Relaxed point defects in Ba2Si5N8 (Pmn21)

Each is one defect in a periodic cell, named by the atoms that it adds and removes. Nearby atoms may have rearranged, and its site needn't be the most stable one. Unless it was free, the lattice is the bulk crystal's, which may come from another functional.

One N vacancy (Ba16N63Si40, charge +3), loosely relaxed in r2SCAN:
119
Lattice="0 6.9673 -9.3868 0 6.9673 9.3868 11.5671 6.9673 0" pbc="T T T"
N 1.503 7.614 -7.717
Si 4.36 9.305 -7.697
N 2.902 9.924 -6.892
N 5.789 9.883 -6.834
N 8.693 12.712 -6.202
Ba 0 6.094 -5.898
Si 8.666 11.144 -5.654
Si 2.941 11.163 -5.68
Si 5.786 9.886 -5.053
Ba 2.982 7.991 -4.683
Ba 8.589 14.958 -4.683
N 1.47 10.823 -4.605
N 4.313 10.823 -4.623
N 7.25 10.809 -4.615
N 10.101 10.814 -4.62
N 5.748 8.35 -4.4
N 1.403 6.271 -3.13
N 4.398 6.294 -3.09
N 10.164 13.238 -3.13
N 4.413 13.268 -3.097
N 7.17 13.262 -3.09
Si 1.469 4.546 -3.007
Si 5.776 7.321 -3.01
Si 10.099 11.513 -3.007
Si 4.337 11.592 -3.001
Si 7.225 11.581 -3.001
Si 5.791 14.288 -3.01
Si 1.456 11.627 -2.949
Si 0 7.005 -2.69
N 0 4.026 -2.174
N 0 10.994 -2.195
N 5.779 10.971 -2.205
N 2.894 4.038 -2.136
N 2.889 11.022 -2.142
N 8.673 11.005 -2.137
N 0 8.248 -1.649
N 0 1.22 -1.507
N 5.78 8.184 -1.535
N 5.788 15.152 -1.535
Ba 2.947 7.821 -1.208
Ba 8.648 7.795 -1.226
Ba 2.921 14.762 -1.226
Ba 8.621 14.79 -1.209
Si 5.78 9.746 -0.963
Si 0 2.772 -0.936
Si 0 9.788 -0.949
Si 2.895 11.011 -0.35
Si 8.672 17.977 -0.351
Si 2.905 4.041 -0.349
Si 8.662 11.007 -0.349
Ba 5.791 5.933 0.022
Ba -0.001 12.928 0.043
Ba 5.774 12.901 0.022
N 1.428 3.104 0.094
N 4.362 3.105 0.077
N 1.421 10.067 0.064
N 4.353 10.071 0.073
N 7.205 10.072 0.077
N 10.139 10.071 0.094
N 7.215 17.038 0.072
N 10.146 17.034 0.064
Ba 0 5.816 0.23
N 2.877 5.577 0.295
N 8.69 5.572 0.31
N 2.875 12.54 0.311
N 8.689 12.544 0.295
N 1.513 7.643 1.589
N 4.263 7.629 1.61
N 7.313 7.627 1.62
N 4.255 14.595 1.619
N 7.304 14.596 1.61
N 10.054 14.61 1.589
Si 1.49 2.315 1.677
Si 2.888 6.61 1.676
Si 8.677 6.588 1.699
N 10.065 7.614 1.669
Si 1.445 9.322 1.689
Si 4.339 9.311 1.693
Si 7.207 9.304 1.69
Si 10.077 9.281 1.677
Si 2.891 13.556 1.7
Si 8.679 13.577 1.676
Si 7.228 16.278 1.693
Si 10.122 16.289 1.689
N 0 2.868 2.542
N 2.89 9.931 2.487
N 8.666 9.923 2.495
N 8.678 16.897 2.487
N 0 9.886 2.556
N 5.779 9.883 2.553
N 2.844 5.75 3.159
N 2.875 12.713 3.185
N 8.724 12.716 3.159
Ba 5.777 6.115 3.46
Ba 0 6.364 3.484
Ba 5.789 13.084 3.461
Si 2.902 11.144 3.733
Si 8.627 11.161 3.707
Si 0 3.394 4.122
Si 0 9.894 4.335
Si 5.781 9.886 4.334
Ba 2.934 7.998 4.724
Ba 8.635 14.964 4.724
N 1.467 10.814 4.766
N 4.317 10.809 4.772
N 7.254 10.822 4.764
N 10.098 10.824 4.782
N 5.82 8.349 4.987
N 0.001 8.392 5.038
N 1.375 6.32 6.295
N 7.154 13.268 6.29
N 10.192 13.288 6.295
Si 0 7.347 6.405
Si 4.342 11.581 6.386
Si 7.23 11.592 6.386
Si 10.111 11.627 6.438
N 5.788 10.971 7.182
N 8.679 11.022 7.245
Si 5.787 9.746 8.424

One N vacancy (Ba16N63Si40, charge +2, atomic moments summing to 0.4 μB), loosely relaxed in r2SCAN:
119
Lattice="0 6.9673 -9.3868 0 6.9673 9.3868 11.5671 6.9673 0" pbc="T T T"
N 1.506 7.627 -7.741
Si 4.35 9.311 -7.695
N 2.896 9.927 -6.894
N 5.785 9.886 -6.833
N 8.694 12.717 -6.209
Ba 0 6.143 -5.896
Si 2.914 11.154 -5.664
Si 8.669 11.15 -5.655
Si 5.786 9.89 -5.05
Si 0 10.054 -5.134
Ba 2.954 7.996 -4.684
Ba 8.613 14.963 -4.684
N 1.47 10.814 -4.605
N 4.314 10.82 -4.618
N 7.249 10.82 -4.617
N 10.103 10.821 -4.622
N 5.76 8.352 -4.4
N 1.4 6.287 -3.127
N 4.403 6.301 -3.088
N 4.41 13.267 -3.092
N 7.164 13.268 -3.087
N 10.167 13.254 -3.127
Si 1.464 4.568 -3.011
Si 5.784 7.326 -3.011
Si 10.103 11.535 -3.011
Si 1.456 11.602 -2.973
Si 4.334 11.589 -2.998
Si 7.226 11.588 -3.001
Si 5.784 14.293 -3.01
Si 0 7.083 -2.758
N 0 4.035 -2.185
N 0 10.972 -2.201
N 5.782 10.974 -2.202
N 2.893 4.053 -2.139
N 2.891 11.018 -2.137
N 8.675 11.02 -2.139
N 0 8.219 -1.586
N 0 1.233 -1.53
N 5.784 8.188 -1.535
N 5.783 15.155 -1.535
Ba 2.943 7.823 -1.207
Ba 8.661 7.801 -1.227
Ba 2.907 14.769 -1.227
Ba 8.624 14.79 -1.206
Si 5.784 9.75 -0.961
Si 0 2.783 -0.947
Si 0 9.779 -0.943
Si 2.899 4.046 -0.351
Si 8.668 11.013 -0.351
Si 2.895 11.012 -0.35
Si 8.672 17.979 -0.35
Ba 5.793 5.941 0.026
Ba 0 12.933 0.024
Ba 5.775 12.908 0.026
N 1.428 3.109 0.082
N 4.359 3.109 0.076
N 1.425 10.067 0.07
N 4.357 10.075 0.075
N 7.209 10.076 0.076
N 10.14 10.077 0.082
N 7.211 17.042 0.075
N 10.143 17.034 0.07
Ba 0 5.86 0.191
N 2.88 5.581 0.297
N 8.686 5.577 0.307
N 2.881 12.544 0.308
N 8.686 12.548 0.297
N 1.512 7.638 1.612
N 4.262 7.633 1.606
N 7.308 7.631 1.619
N 10.061 7.627 1.645
N 4.259 14.598 1.62
N 7.305 14.6 1.607
N 10.055 14.605 1.612
Si 1.466 2.335 1.684
Si 2.888 6.609 1.684
Si 8.679 6.599 1.694
Si 1.443 9.318 1.697
Si 4.343 9.314 1.695
Si 7.217 9.311 1.692
Si 10.102 9.302 1.683
Si 2.888 13.566 1.694
Si 8.679 13.576 1.684
Si 7.225 16.282 1.696
Si 10.124 16.285 1.697
N 0 2.914 2.532
N 2.892 9.932 2.489
N 8.671 9.926 2.493
N 8.676 16.899 2.489
N 0 9.901 2.551
N 5.782 9.885 2.554
N 2.87 5.745 3.162
N 2.874 12.717 3.178
N 8.698 12.712 3.162
Ba 5.77 6.119 3.46
Ba 0 6.209 3.495
Ba 5.798 13.085 3.46
Si 2.899 11.15 3.732
Si 8.653 11.154 3.723
Si 0 9.889 4.329
Si 5.781 9.889 4.337
Ba 2.911 7.99 4.715
Ba 8.656 14.957 4.715
N 1.465 10.821 4.765
N 4.319 10.82 4.77
N 7.253 10.82 4.769
N 10.098 10.814 4.782
N 0.001 8.37 5.006
N 5.808 8.351 4.987
N 1.371 6.305 6.298
N 7.157 13.267 6.295
N 10.196 13.273 6.298
Si 0 7.34 6.386
Si 4.341 11.588 6.386
Si 7.233 11.589 6.388
Si 10.111 11.602 6.414
N 5.785 10.974 7.185
N 8.676 11.018 7.25
Si 5.783 9.75 8.426
